Relaxed point defects in Li4NaK27Si32 (R3)

Each is one defect in a periodic cell, named by the atoms that it adds and removes. Nearby atoms may have rearranged, and its site needn't be the most stable one. Unless it was free, the lattice is the bulk crystal's, which may come from another functional.

One Si vacancy (K27Li4NaSi31, charge -4), relaxed in r2SCAN+rVV10:
63
Lattice="-8.7678 5.0621 7.1848 -8.7678 -5.0621 -7.1848 0 -10.1242 7.1848" pbc="T T T"
Si -8.522 -6.401 -4.902
Si -9.981 -4.377 -4.883
Si -8.042 -4.555 -3.455
K -4.411 -2.577 -3.316
K -8.082 -7.188 -0.862
K -10.897 -4.42 -0.928
Si -11.01 -9.12 -0.655
Si -4.002 -5.062 -0.61
K -7.073 -3.305 -0.55
Si -11.246 -0.948 -0.583
Li -13.106 -7.542 -0.045
Li -0.113 -0.044 0.04
K -15.122 -2.811 0.062
K -3.53 -0.57 0.202
K -7.642 -11.908 0.312
Si -10.767 -7.433 1.11
Si -5.548 -5.677 1.187
Si -9.828 -2.004 1.151
Si -9.75 -9.563 1.317
Si -4.268 -3.686 1.329
Si -12.174 -1.991 1.35
Si -12.123 -9.455 1.483
Si -3.128 -5.768 1.539
Si -11.031 0.089 1.602
K -6.934 -8.388 2.674
K -12.583 -5.072 2.681
K -6.76 -1.751 2.688
K -3.19 -8.741 3.278
K -14.781 -8.166 3.34
K -8.445 1.639 3.29
K -4.389 2.394 3.52
K -17.504 -5.059 3.624
K -2.677 -1.951 3.849
K -9.148 -11.653 3.938
K -14.315 -1.532 3.891
Na -8.722 -5.105 4.054
K -10.822 -8.36 4.426
K -4.82 -5.06 4.421
K -10.609 -1.756 4.441
Si -6.492 -10.224 5.716
Si -14.478 -4.497 5.721
Si -5.361 -0.527 5.684
Si -5.378 -8.126 5.799
Si -7.745 -0.517 5.795
Si -7.74 -8.102 5.929
Si -13.302 -6.567 5.869
Si -12.03 -4.557 5.946
Si -6.648 -2.613 5.911
Li -8.787 -10.092 7.184
K -2.458 -7.31 7.174
Li -13.169 -2.597 7.184
K -9.886 1.646 7.248
K -14.173 -9.507 7.544
K -6.445 -5.53 7.693
K -9.484 -2.818 7.673
Si -6.391 -8.964 7.801
K -10.463 -6.853 7.78
Si -13.491 -5.207 7.823
Si -6.514 -1.028 7.779
Si -8.756 -5.049 10.14
Si -9.984 -5.903 12.013
Si -7.57 -5.676 12.127
Si -8.99 -3.693 12.112

One interstitial Si atom (K27Li4NaSi33, charge +2), relaxed in r2SCAN+rVV10:
65
Lattice="-8.7678 5.0621 7.1848 -8.7678 -5.0621 -7.1848 0 -10.1242 7.1848" pbc="T T T"
Si -8.691 -6.472 -5.008
Si -10.016 -4.421 -5.01
Si -7.578 -4.3 -5.006
Si -8.766 -5.064 -3.087
K -7.685 -7.323 -0.971
K -11.265 -4.866 -0.969
K -7.33 -3 -0.985
Si -10.787 -8.407 -0.592
Si -4.834 -5.132 -0.603
Si -10.684 -1.619 -0.617
K -7.394 -11.822 0.01
K -15.314 -2.876 0.003
K -3.597 -0.487 0.008
Si -9.483 -9.333 1.214
Si -10.022 -7.052 1.239
Si -6.393 -5.153 1.224
Si -4.697 -3.536 1.201
Si -9.857 -2.944 1.208
Si -12.115 -2.315 1.196
Si -10.424 -0.652 1.642
Si -11.759 -8.65 1.66
Si -4.139 -5.843 1.655
Si -8.757 -5.043 2.001
K -6.735 -8.192 2.734
K -12.502 -5.254 2.736
K -7.066 -1.741 2.733
K -3.233 -8.776 3.45
K -14.758 -8.001 3.447
K -8.326 1.589 3.439
K -4.685 -12.459 3.567
K -9.053 -11.689 3.598
K -17.204 -4.881 3.578
K -2.875 -2.01 3.601
K -14.35 -1.499 3.598
K -4.387 2.151 3.583
K -10.506 -8.462 4.583
K -4.989 -4.874 4.566
K -10.82 -1.884 4.555
Na -8.777 -5.074 5.058
Si -6.487 -9.894 5.581
Si -14.092 -4.619 5.585
Si -5.726 -0.683 5.585
Si -5.252 -7.902 5.997
Si -12.988 -6.688 5.996
Si -8.069 -0.601 5.987
Si -7.62 -7.788 6.061
Si -11.702 -4.697 6.062
Si -6.991 -2.713 6.071
Li -8.626 -10.063 7.083
K -13.658 -9.797 7.078
K -2.226 -6.917 7.077
Li -13.143 -2.693 7.078
Li -4.537 -2.461 7.074
K -10.419 1.531 7.075
Si -6.403 -8.919 7.828
Si -13.288 -5.185 7.831
Si -6.624 -1.087 7.831
K -10.366 -7.085 8.095
K -6.223 -5.448 8.109
K -9.719 -2.668 8.105
Si -8.774 -5.065 10.117
Si -9.883 -5.932 12.037
Si -7.459 -5.595 12.029
Si -8.965 -3.665 12.033
Li -8.762 -5.063 14.284

One interstitial Si atom (K27Li4NaSi33, charge +4), relaxed in r2SCAN+rVV10:
65
Lattice="-8.7678 5.0621 7.1848 -8.7678 -5.0621 -7.1848 0 -10.1242 7.1848" pbc="T T T"
Li -8.714 -5.007 -6.893
Si -8.59 -6.538 -4.849
Si -10.143 -4.668 -4.777
Si -7.75 -4.26 -4.582
Si -8.958 -5.317 -2.827
Si -12.029 -1.29 -1.009
K -7.117 -3.351 -0.793
Si -4.123 -4.948 -0.597
K -11.374 -4.732 -0.622
K -8.143 -7.385 -0.326
K -15.218 -2.783 -0.219
K -3.521 -0.812 -0.068
Si -11.767 -9.455 0.133
K -7.47 -11.455 0.293
Si -10.114 -1.875 0.264
Si -11.105 0.222 0.78
Si -5.672 -5.584 1.182
Si -4.419 -3.579 1.328
Si -12.405 -1.694 1.254
Si -3.265 -5.637 1.592
Si -9.828 -9.454 1.73
Si -11.473 -7.765 1.76
Si -11.944 -10.164 2.393
K -6.982 -1.904 2.478
K -6.625 -8.429 2.711
K -12.666 -4.757 2.735
K -8.306 1.612 3.088
K -14.65 -7.505 3.181
K -2.844 -8.609 3.327
K -17.211 -4.82 3.309
K -4.384 1.65 3.271
K -4.797 -12.502 3.566
K -2.831 -2.323 3.872
K -9.295 -11.869 4.043
K -14.502 -1.44 4.034
K -10.901 -1.475 4.279
Si -13.124 -10.25 4.438
K -4.977 -5.178 4.437
K -10.491 -8.198 4.854
Na -8.721 -4.986 4.985
Si -5.564 -0.751 5.377
Si -6.571 -10.123 5.545
Si -7.925 -0.602 5.504
Si -14.214 -4.397 5.694
Si -5.081 -8.266 5.805
Si -7.421 -7.86 5.923
Si -13.078 -6.478 5.889
Si -11.78 -4.474 5.924
Si -6.88 -2.725 5.869
Li -8.59 -9.926 7.086
Li -4.643 -2.41 7.117
K -2.153 -7.497 7.209
Li -13.1 -2.473 7.191
K -9.962 1.5 7.163
K -14.236 -9.136 7.42
Si -6.725 -0.943 7.524
Si -6.264 -9.046 7.707
K -9.605 -2.594 7.739
Si -13.193 -5.077 7.815
K -6.142 -5.589 7.909
K -10.273 -6.624 8.006
Si -8.449 -4.729 10.2
Si -6.679 -5.587 11.449
Si -8.862 -6.032 12.287
Si -8.138 -3.765 12.344

One interstitial Si atom (K27Li4NaSi33, charge -2), relaxed in r2SCAN+rVV10:
65
Lattice="-8.7678 5.0621 7.1848 -8.7678 -5.0621 -7.1848 0 -10.1242 7.1848" pbc="T T T"
Si -10.04 -4.5 -4.973
Si -7.623 -4.232 -4.957
Si -8.615 -6.462 -4.936
Si -8.77 -5.039 -3.03
Si -11.047 -9.179 -0.572
K -8.105 -7.415 -0.635
Si -4.199 -4.892 -0.575
K -7.176 -3.191 -0.599
Si -11.189 -1.116 -0.573
K -10.735 -4.623 -0.259
K -7.525 -11.683 -0.002
Li -4.427 -7.501 0.016
K -15.107 -2.839 0.027
K -3.63 -0.656 -0.017
Li -13.155 -7.65 0.072
Si -10.889 -7.644 1.322
Si -5.657 -5.317 1.296
Si -9.87 -1.864 1.348
Si -9.784 -9.707 1.393
Si -4.108 -3.523 1.404
Si -12.236 -1.949 1.401
Si -12.166 -9.748 1.511
Si -11.189 0.19 1.49
Si -3.253 -5.747 1.562
Si -7.873 -5.337 1.884
K -6.939 -8.369 2.711
K -12.596 -5.037 2.706
K -6.85 -2.108 2.756
K -8.446 1.49 3.247
K -3.189 -8.707 3.31
K -14.713 -8.156 3.266
K -0.082 -4.99 3.506
K -4.293 2.353 3.59
K -9.147 -11.801 3.887
K -14.408 -1.345 3.889
K -2.771 -1.934 3.975
K -10.758 -8.506 4.478
K -4.908 -5.083 4.468
K -10.764 -1.593 4.499
Na -8.641 -5.144 4.64
Si -6.632 -10.148 5.583
Si -14.243 -4.335 5.609
Si -5.427 -0.673 5.708
Si -5.366 -8.154 5.835
Si -13.174 -6.456 5.793
Si -7.802 -0.59 5.836
Si -7.722 -8.019 6.023
Si -11.836 -4.488 5.951
Si -6.742 -2.7 6.091
K -13.995 -9.483 7.02
K -2.365 -7.385 7.063
K -9.979 1.573 7.09
Li -8.822 -10.094 7.195
Si -13.354 -5.095 7.748
Si -6.402 -9.101 7.774
K -10.455 -6.858 7.823
Si -6.568 -1.024 7.84
K -6.393 -5.676 7.885
K -9.533 -2.745 7.859
Si -8.792 -5.106 10.101
K -13.216 -7.618 10.696
Si -9.941 -5.915 12.016
Si -7.511 -5.741 12
Si -8.876 -3.716 12.028
Li -8.767 -5.1 14.311

One interstitial Si atom (K27Li4NaSi33, charge -4), relaxed in r2SCAN+rVV10:
65
Lattice="-8.7678 5.0621 7.1848 -8.7678 -5.0621 -7.1848 0 -10.1242 7.1848" pbc="T T T"
Si -7.607 -4.216 -5.011
Si -8.434 -6.508 -4.85
Si -10.006 -4.643 -4.903
Si -8.617 -5.01 -3.005
Si -10.392 -9.403 -0.82
K -11.005 -4.405 -0.583
K -7.838 -7.203 -0.545
Si -4.131 -4.896 -0.497
Si -11.154 -1.074 -0.459
K -7.172 -3.315 -0.34
K -7.706 -11.576 0.002
Li -13.153 -7.326 -0.047
K -3.642 -0.796 0.035
Li -8.824 -0.032 0.031
Li -4.333 -7.564 0.055
K -15.044 -2.757 0.052
Si -12.306 -9.409 0.687
Si -10.731 -7.506 0.722
Si -5.472 -5.666 1.421
Si -3.024 -5.71 1.513
Si -4.225 -3.66 1.549
Si -12.203 -1.97 1.486
Si -9.849 -1.903 1.463
Si -10.012 -9.658 1.582
Si -11.161 0.161 1.63
Si -12.012 -10.68 2.644
K -7.055 -8.392 2.748
K -12.454 -5.091 2.714
K -6.763 -1.868 2.85
K -14.585 -8.362 3.125
K -8.562 1.535 3.24
K -3.166 -8.642 3.285
K -4.64 -12.515 3.434
K -17.243 -5.035 3.53
K -4.649 1.903 3.555
K -14.279 -1.287 3.919
K -9.261 -11.812 3.95
Na -8.594 -4.973 4.073
K -2.554 -2.094 4.083
K -10.725 -8.241 4.433
K -10.703 -1.659 4.611
K -4.683 -5.077 4.679
Si -6.628 -10.32 5.619
Si -14.321 -4.298 5.648
Si -5.415 -0.543 5.696
Si -5.371 -8.302 5.835
Si -13.267 -6.419 5.784
Si -7.786 -0.49 5.81
Si -7.721 -8.168 6.022
Si -11.913 -4.479 6.012
Si -6.692 -2.609 6.082
K -13.946 -9.491 6.872
K -2.425 -7.47 7.213
K -9.91 1.648 7.17
Li -8.763 5.017 7.154
K -10.46 -6.857 7.712
Si -6.386 -9.253 7.782
Si -13.497 -5.116 7.788
K -9.426 -2.838 7.774
Si -6.553 -0.915 7.824
K -6.345 -5.803 7.94
Si -8.838 -5.155 10.123
Si -7.587 -5.828 12.022
Si -8.833 -3.73 12.033
Si -10.025 -5.864 12.06

One interstitial Si atom (K27Li4NaSi33, charge +1, atomic moments summing to 0.4 μB), relaxed in r2SCAN+rVV10:
65
Lattice="-8.7678 5.0621 7.1848 -8.7678 -5.0621 -7.1848 0 -10.1242 7.1848" pbc="T T T"
Si -8.688 -6.468 -5.013
Si -10.027 -4.429 -5.011
Si -7.592 -4.289 -5.013
Si -8.767 -5.064 -3.093
K -7.798 -7.305 -0.883
K -11.171 -4.77 -0.861
K -7.308 -3.122 -0.871
Si -10.842 -8.626 -0.593
Si -4.62 -5.076 -0.603
Si -10.848 -1.456 -0.608
K -7.421 -11.79 0.001
K -15.268 -2.866 0.002
K -3.616 -0.536 0.004
Li -8.684 -0.024 -0.013
Si -9.517 -9.417 1.24
Si -4.623 -3.546 1.24
Si -12.162 -2.237 1.234
Si -10.271 -7.175 1.274
Si -6.155 -5.353 1.263
Si -9.827 -2.632 1.265
Si -11.848 -9.034 1.62
Si -3.744 -5.741 1.605
Si -10.73 -0.355 1.594
Si -8.742 -5.066 1.895
K -12.516 -5.191 2.744
K -6.984 -1.748 2.749
K -6.78 -8.271 2.752
K -3.209 -8.75 3.395
K -14.748 -8.033 3.396
K -8.372 1.597 3.386
K -4.618 -12.568 3.581
K -17.321 -4.899 3.575
K -4.352 2.256 3.603
K -9.066 -11.712 3.679
K -2.859 -2.001 3.675
K -14.369 -1.477 3.666
K -4.915 -4.94 4.54
K -10.802 -1.786 4.533
K -10.585 -8.481 4.563
Na -8.769 -5.066 4.939
Si -6.553 -9.988 5.614
Si -14.138 -4.525 5.598
Si -5.61 -0.684 5.606
Si -5.3 -7.989 5.941
Si -13.033 -6.606 5.932
Si -7.966 -0.596 5.927
Si -11.743 -4.614 6.047
Si -7.67 -7.865 6.062
Si -6.891 -2.712 6.053
K -13.733 -9.698 7.068
K -2.276 -7.018 7.08
K -10.307 1.543 7.069
Li -13.2 -2.605 7.153
Li -4.426 -2.453 7.153
Si -6.41 -8.952 7.827
Si -13.313 -5.16 7.815
Si -6.582 -1.079 7.818
K -10.41 -7.027 8.029
K -6.236 -5.495 8.039
K -9.656 -2.661 8.026
Si -8.773 -5.06 10.101
Si -9.899 -5.915 12.017
Si -7.473 -5.612 12.017
Si -8.949 -3.663 12.022
Li -8.772 -5.063 14.275

One interstitial Si atom (K27Li4NaSi33, charge +3, atomic moments summing to 0.3 μB), relaxed in r2SCAN+rVV10:
65
Lattice="-8.7678 5.0621 7.1848 -8.7678 -5.0621 -7.1848 0 -10.1242 7.1848" pbc="T T T"
Li -8.716 -5.033 -6.935
Si -8.581 -6.544 -4.856
Si -10.146 -4.688 -4.79
Si -7.757 -4.258 -4.611
Si -8.949 -5.31 -2.84
Si -11.962 -1.237 -0.988
K -7.125 -3.337 -0.801
Si -4.125 -4.927 -0.59
K -11.371 -4.744 -0.6
K -8.191 -7.372 -0.307
K -15.201 -2.776 -0.246
K -3.511 -0.812 -0.087
Li -4.339 -7.511 0.018
Si -11.668 -9.452 0.051
K -7.468 -11.474 0.258
Si -10.109 -1.94 0.344
Si -11.09 0.201 0.828
Si -5.677 -5.565 1.183
Si -4.416 -3.564 1.342
Si -12.389 -1.746 1.256
Si -3.272 -5.63 1.594
Si -9.814 -9.492 1.687
Si -11.41 -7.735 1.7
Si -11.982 -10.06 2.347
K -6.997 -1.902 2.482
K -6.641 -8.425 2.709
K -12.652 -4.783 2.743
K -8.322 1.61 3.081
K -14.624 -7.558 3.197
K -4.38 1.694 3.289
K -2.807 -8.615 3.366
K -17.193 -4.853 3.365
K -4.764 -12.496 3.54
K -2.818 -2.333 3.9
K -9.337 -11.868 4.039
K -14.491 -1.428 4.022
K -10.899 -1.45 4.246
K -4.964 -5.181 4.447
Si -13.134 -10.201 4.455
K -10.533 -8.21 4.825
Na -8.735 -4.981 5.001
Si -5.559 -0.756 5.381
Si -6.576 -10.127 5.541
Si -7.919 -0.611 5.516
Si -14.212 -4.363 5.706
Si -5.095 -8.265 5.807
Si -7.439 -7.872 5.932
Si -13.082 -6.449 5.9
Si -11.781 -4.447 5.937
Si -6.869 -2.731 5.878
Li -8.615 -9.962 7.085
Li -4.615 -2.436 7.123
K -2.15 -7.49 7.227
K -9.95 1.5 7.171
K -14.206 -9.15 7.386
Si -6.708 -0.951 7.533
Si -6.272 -9.061 7.707
Si -13.195 -5.044 7.826
K -9.599 -2.596 7.758
K -6.125 -5.602 7.927
K -10.299 -6.653 8.008
Si -8.467 -4.767 10.179
Si -6.733 -5.566 11.53
Si -8.984 -6.038 12.219
Si -8.199 -3.759 12.325

One interstitial Si atom (K27Li4NaSi33, charge -1, atomic moments summing to 0.4 μB), relaxed in r2SCAN+rVV10:
65
Lattice="-8.7678 5.0621 7.1848 -8.7678 -5.0621 -7.1848 0 -10.1242 7.1848" pbc="T T T"
Si -10.062 -4.513 -4.961
Si -7.643 -4.249 -4.951
Si -8.633 -6.479 -4.925
Si -8.787 -5.051 -3.021
K -7.177 -3.196 -0.658
Si -11.02 -9.146 -0.575
K -8.081 -7.37 -0.643
Si -4.206 -4.92 -0.604
Si -11.177 -1.142 -0.58
K -10.814 -4.619 -0.33
K -7.506 -11.699 0.01
Li -4.377 -7.542 -0.001
K -15.125 -2.85 0.028
K -3.644 -0.65 -0.015
Li -13.157 -7.655 0.061
Si -5.649 -5.468 1.229
Si -10.864 -7.598 1.308
Si -9.869 -1.913 1.331
Si -9.728 -9.662 1.371
Si -4.234 -3.562 1.367
Si -12.238 -1.968 1.39
Si -12.104 -9.697 1.537
Si -11.153 0.151 1.493
Si -3.257 -5.711 1.582
Si -7.855 -5.219 1.918
K -6.921 -8.351 2.725
K -12.621 -5.047 2.701
K -6.858 -1.962 2.768
K -3.181 -8.715 3.325
K -14.712 -8.159 3.283
K -8.454 1.524 3.26
K -4.299 2.35 3.611
K -9.16 -11.794 3.862
K -2.79 -1.974 3.947
K -14.415 -1.37 3.862
K -10.765 -8.514 4.493
K -4.915 -5.078 4.474
K -10.77 -1.603 4.485
Na -8.663 -5.126 4.736
Si -6.634 -10.131 5.581
Si -14.236 -4.35 5.614
Si -5.445 -0.689 5.7
Si -5.36 -8.14 5.837
Si -13.167 -6.468 5.805
Si -7.821 -0.597 5.84
Si -11.826 -4.503 5.944
Si -7.723 -7.999 6.02
Si -6.763 -2.716 6.076
K -13.982 -9.499 7.037
K -2.352 -7.362 7.072
K -10.003 1.585 7.096
Li -8.773 5.023 7.132
Li -8.821 -10.103 7.185
Si -6.415 -9.076 7.77
K -10.442 -6.866 7.839
Si -13.335 -5.1 7.756
Si -6.578 -1.052 7.833
K -6.354 -5.666 7.92
K -9.543 -2.748 7.881
Si -8.789 -5.102 10.109
K -13.212 -7.601 10.662
K -8.771 0.049 10.733
Si -9.939 -5.911 12.026
Si -7.508 -5.731 12.011
Si -8.879 -3.709 12.035

One interstitial Si atom (K27Li4NaSi33, charge -3, atomic moments summing to 0.3 μB), relaxed in r2SCAN+rVV10:
65
Lattice="-8.7678 5.0621 7.1848 -8.7678 -5.0621 -7.1848 0 -10.1242 7.1848" pbc="T T T"
Si -7.612 -4.213 -5.018
Si -8.434 -6.508 -4.864
Si -10.012 -4.648 -4.921
Si -8.631 -5.013 -3.018
Si -10.34 -9.358 -0.799
K -7.81 -7.18 -0.596
K -11.022 -4.433 -0.613
Si -4.2 -4.901 -0.472
Si -11.116 -1.118 -0.453
K -7.198 -3.286 -0.39
K -7.665 -11.567 -0.007
Li -13.156 -7.321 -0.046
K -15.068 -2.797 0.037
K -3.66 -0.762 0.02
Li -8.825 -0.032 0.033
Li -4.328 -7.552 0.07
Si -12.273 -9.387 0.684
Si -10.697 -7.489 0.772
Si -5.522 -5.637 1.456
Si -4.269 -3.626 1.547
Si -12.208 -2.001 1.47
Si -9.846 -1.961 1.479
Si -10.002 -9.664 1.599
Si -3.083 -5.682 1.551
Si -11.128 0.109 1.648
Si -12.032 -10.688 2.626
K -7.054 -8.418 2.703
K -12.484 -5.108 2.69
K -6.771 -1.812 2.815
K -14.59 -8.371 3.147
K -3.162 -8.655 3.296
K -8.543 1.549 3.26
K -4.623 -12.53 3.453
K -17.235 -5.023 3.541
K -4.603 1.865 3.521
K -9.278 -11.829 3.937
K -14.286 -1.273 3.886
K -2.547 -2.108 4.064
Na -8.571 -4.933 4.324
K -10.738 -8.287 4.435
K -10.779 -1.599 4.621
K -4.612 -5.068 4.693
Si -6.653 -10.266 5.578
Si -14.246 -4.284 5.619
Si -5.468 -0.588 5.672
Si -5.372 -8.266 5.809
Si -13.237 -6.425 5.776
Si -7.84 -0.547 5.802
Si -7.731 -8.118 5.993
Si -11.849 -4.498 5.99
Si -6.722 -2.661 6.063
K -13.914 -9.517 6.88
Li -8.756 5.017 7.143
K -2.397 -7.451 7.187
K -9.947 1.643 7.175
Si -6.411 -9.194 7.747
K -10.457 -6.897 7.761
Si -13.422 -5.104 7.765
Si -6.594 -0.978 7.804
K -9.455 -2.808 7.86
K -6.315 -5.786 7.97
Si -8.832 -5.169 10.125
Si -7.58 -5.813 12.031
Si -8.843 -3.724 12.02
Si -10.019 -5.867 12.066

K in place of one Si atom (K28Li4NaSi31, charge +1, atomic moments summing to 0.7 μB), relaxed in r2SCAN+rVV10:
64
Lattice="-8.7678 5.0621 7.1848 -8.7678 -5.0621 -7.1848 0 -10.1242 7.1848" pbc="T T T"
Li -8.769 -5.065 -7.077
Si -8.631 -6.437 -4.661
Si -10.019 -4.486 -4.663
Si -7.635 -4.26 -4.651
K -13.181 -2.518 -3.562
K -4.384 -2.54 -3.584
K -7.987 -7.348 -1.091
K -11.128 -4.584 -1.096
K -7.17 -3.254 -1.086
Si -10.975 -9.043 -0.769
Si -4.208 -4.995 -0.772
Si -11.118 -1.149 -0.773
K -7.386 -11.775 0.076
K -15.273 -2.918 0.066
K -3.642 -0.506 0.054
Si -10.731 -7.364 0.972
Si -5.773 -5.614 0.984
Si -9.78 -2.188 0.97
Si -9.59 -9.445 1.134
Si -4.547 -3.581 1.12
Si -12.153 -2.163 1.124
Si -11.957 -9.409 1.429
Si -3.386 -5.643 1.427
Si -10.961 -0.117 1.425
K -8.765 -5.046 2.373
K -6.68 -8.493 2.539
K -12.793 -5.164 2.527
K -6.827 -1.534 2.52
K -3.129 -8.689 3.312
K -14.733 -8.132 3.313
K -8.455 1.636 3.303
K -0.024 -5.098 3.634
K -9.149 -11.579 3.672
K -2.922 -2.132 3.659
K -14.218 -1.485 3.663
K -10.714 -8.433 4.346
K -4.859 -5.058 4.34
K -10.719 -1.695 4.338
Si -6.598 -10.019 5.544
Si -14.15 -4.472 5.53
Si -5.557 -0.712 5.524
Na -8.77 -5.074 5.68
Si -5.319 -8.025 5.777
Si -7.701 -7.865 5.821
Si -13.069 -6.577 5.785
Si -11.733 -4.598 5.805
Si -6.879 -2.741 5.793
Si -7.921 -0.593 5.763
Li -8.787 -10.082 7.043
Li -4.4 -2.56 7.031
Li -13.114 -2.539 7.04
K -13.927 -9.563 7.144
K -10.075 1.643 7.141
K -2.309 -7.272 7.159
Si -6.488 -8.849 7.683
Si -13.193 -5.13 7.676
Si -6.621 -1.213 7.664
K -6.23 -5.532 7.934
K -9.621 -2.63 7.93
K -10.46 -7.013 7.953
Si -8.763 -5.054 10.144
Si -9.924 -5.871 12.07
Si -7.498 -5.665 12.081
Si -8.892 -3.666 12.091

K in place of one Si atom (K28Li4NaSi31, charge +3), relaxed in r2SCAN+rVV10:
64
Lattice="-8.7678 5.0621 7.1848 -8.7678 -5.0621 -7.1848 0 -10.1242 7.1848" pbc="T T T"
Si -9.974 -4.485 -4.776
Si -8.665 -6.402 -4.748
Si -7.658 -4.311 -4.741
K -7.933 -7.425 -0.935
K -11.233 -4.603 -0.932
K -7.139 -3.157 -0.936
Si -10.966 -9.019 -0.78
Si -4.239 -4.989 -0.78
Si -11.099 -1.179 -0.783
K -7.371 -11.681 0.026
K -15.194 -2.967 0.012
K -3.735 -0.543 0.016
Si -10.739 -7.379 1.001
Si -5.777 -5.609 1.001
Si -9.792 -2.193 1.001
Si -9.61 -9.467 1.139
Si -4.531 -3.588 1.136
Si -12.166 -2.128 1.136
Si -11.979 -9.416 1.409
Si -3.393 -5.666 1.411
Si -10.939 -0.102 1.404
K -8.77 -5.06 2.388
K -6.841 -1.54 2.549
K -6.677 -8.491 2.552
K -12.785 -5.156 2.552
K -3.167 -8.7 3.299
K -14.716 -8.096 3.296
K -8.416 1.607 3.296
K -13.226 -12.462 3.639
K -0.124 -5.225 3.648
K -12.949 2.494 3.645
K -9.113 -11.506 3.687
K -3.019 -2.141 3.685
K -14.172 -1.552 3.69
K -10.709 -8.414 4.335
K -4.893 -5.07 4.335
K -10.699 -1.701 4.332
Si -6.601 -10.014 5.532
Si -14.142 -4.465 5.533
Si -5.562 -0.717 5.53
Na -8.773 -5.065 5.627
Si -5.322 -8.026 5.767
Si -7.7 -7.863 5.813
Si -13.056 -6.565 5.765
Si -11.73 -4.585 5.81
Si -6.878 -2.742 5.812
Si -7.922 -0.6 5.763
Li -8.78 -10.073 7.043
Li -4.424 -2.57 7.042
Li -13.102 -2.548 7.045
K -13.821 -9.511 7.098
K -2.387 -7.212 7.096
K -10.096 1.536 7.102
Si -6.488 -8.85 7.68
Si -13.186 -5.145 7.679
Si -6.629 -1.2 7.677
K -10.42 -7.005 7.902
K -6.261 -5.524 7.904
K -9.628 -2.657 7.901
Si -8.774 -5.058 10.218
Si -9.913 -5.886 12.143
Si -7.479 -5.648 12.133
Si -8.899 -3.655 12.141
Li -8.756 -5.065 14.299

K in place of one Si atom (K28Li4NaSi31, charge -1, atomic moments summing to 0.7 μB), relaxed in r2SCAN+rVV10:
64
Lattice="-8.7678 5.0621 7.1848 -8.7678 -5.0621 -7.1848 0 -10.1242 7.1848" pbc="T T T"
Si -8.598 -6.409 -4.899
Si -10.008 -4.42 -4.897
Si -7.584 -4.189 -4.879
K -13.107 -2.84 -3.403
Si -8.75 -5.013 -2.969
K -7.131 -3.089 -0.763
K -7.93 -7.326 -0.709
K -11.249 -4.59 -0.709
Si -10.888 -8.963 -0.56
Si -4.242 -4.93 -0.61
Si -11.09 -1.111 -0.634
K -15.212 -3.046 0.045
K -7.443 -11.684 0.084
Li -13.132 -7.614 0.057
Li -4.41 -7.511 0.052
K -3.569 -0.557 0.054
Si -10.66 -7.347 1.228
Si -5.813 -5.425 1.201
Si -9.835 -2.136 1.191
Si -4.442 -3.49 1.289
Si -12.209 -2.026 1.27
Si -9.553 -9.454 1.367
Si -10.969 -0.011 1.544
Si -11.913 -9.385 1.63
Si -3.424 -5.607 1.588
Na -8.818 -4.978 2.176
K -12.742 -5.074 2.73
K -6.828 -1.682 2.717
K -6.791 -8.234 2.817
K -3.201 -8.699 3.447
K -14.699 -8.048 3.408
K -8.401 1.507 3.446
K -17.239 -4.886 3.616
K -9.13 -11.658 3.832
K -2.778 -1.98 3.838
K -14.353 -1.395 3.812
K -10.578 -8.23 4.517
K -4.763 -4.907 4.536
K -10.806 -1.648 4.471
Si -5.512 -0.842 5.614
Si -6.548 -9.976 5.658
Si -14.19 -4.363 5.71
K -8.17 -4.288 5.812
Si -7.845 -0.849 5.86
Si -5.284 -7.984 6.005
Si -13.087 -6.456 5.953
Si -11.783 -4.469 6.088
Si -7.645 -7.85 6.171
K -13.905 -9.549 7.076
K -10.015 1.536 7.142
Li -17.498 -10.124 7.176
Li -8.755 -10.068 7.213
K -2.254 -7.178 7.18
Si -6.616 -1.349 7.814
Si -6.359 -9.022 7.881
Si -13.332 -5.057 7.881
K -10.429 -6.898 7.973
K -9.652 -2.488 8.232
K -6.109 -5.741 8.391
Si -8.791 -5.046 10.151
K -13.143 -7.596 10.757
Si -7.483 -5.672 12.042
Si -9.907 -5.902 12.076
Si -8.895 -3.671 12.088

K in place of one Si atom (K28Li4NaSi31, charge -3), relaxed in r2SCAN+rVV10:
64
Lattice="-8.7678 5.0621 7.1848 -8.7678 -5.0621 -7.1848 0 -10.1242 7.1848" pbc="T T T"
Si -8.578 -6.403 -4.889
Si -10.005 -4.429 -4.87
Si -7.583 -4.174 -4.856
Si -8.741 -5.02 -2.949
K -7.142 -3.154 -0.65
Si -11.168 -1.052 -0.66
K -7.987 -7.323 -0.625
Si -4.177 -4.894 -0.64
K -11.226 -4.591 -0.612
Si -10.88 -9.059 -0.536
Li -4.415 -7.506 0.028
K -15.16 -3.021 0.019
K -7.517 -11.659 0.078
K -3.573 -0.614 0.086
Si -10.738 -7.412 1.244
Si -5.716 -5.503 1.2
Si -9.85 -2.048 1.167
Si -4.416 -3.535 1.324
Si -12.212 -1.974 1.282
Si -9.588 -9.489 1.435
Si -3.292 -5.613 1.495
Si -11.023 0.078 1.5
Si -11.961 -9.485 1.618
Na -8.849 -5.029 2.436
K -12.738 -5.044 2.74
K -6.818 -1.675 2.746
K -6.814 -8.264 2.845
K -3.181 -8.661 3.368
K -14.701 -8.062 3.352
K -8.506 1.557 3.408
K -17.231 -4.953 3.487
K -4.399 -12.621 3.58
K -14.337 -1.399 3.843
K -4.435 2.129 3.821
K -9.167 -11.677 3.888
K -2.775 -1.989 3.902
K -10.727 -1.655 4.446
K -10.608 -8.185 4.508
K -4.576 -5.061 4.478
Si -5.472 -0.934 5.637
Si -6.542 -10.071 5.686
Si -14.292 -4.352 5.728
K -7.665 -3.984 5.712
Si -7.846 -0.647 5.83
Si -13.156 -6.43 5.921
Si -5.287 -8.067 5.989
Si -11.872 -4.437 6.063
Si -7.637 -7.919 6.155
K -13.949 -9.497 7.074
K -9.973 1.611 7.12
Li -17.506 -10.096 7.192
Li -8.787 -10.059 7.206
K -2.291 -7.247 7.216
Li -4.399 -2.63 7.243
Si -6.586 -1.275 7.795
Si -6.343 -9.085 7.888
K -10.407 -6.802 7.855
Si -13.407 -5.069 7.877
K -9.603 -2.555 8.019
K -6.166 -5.825 8.383
Si -8.828 -5.001 10.169
Si -9.947 -5.822 12.109
Si -7.526 -5.652 12.055
Si -8.894 -3.612 12.095
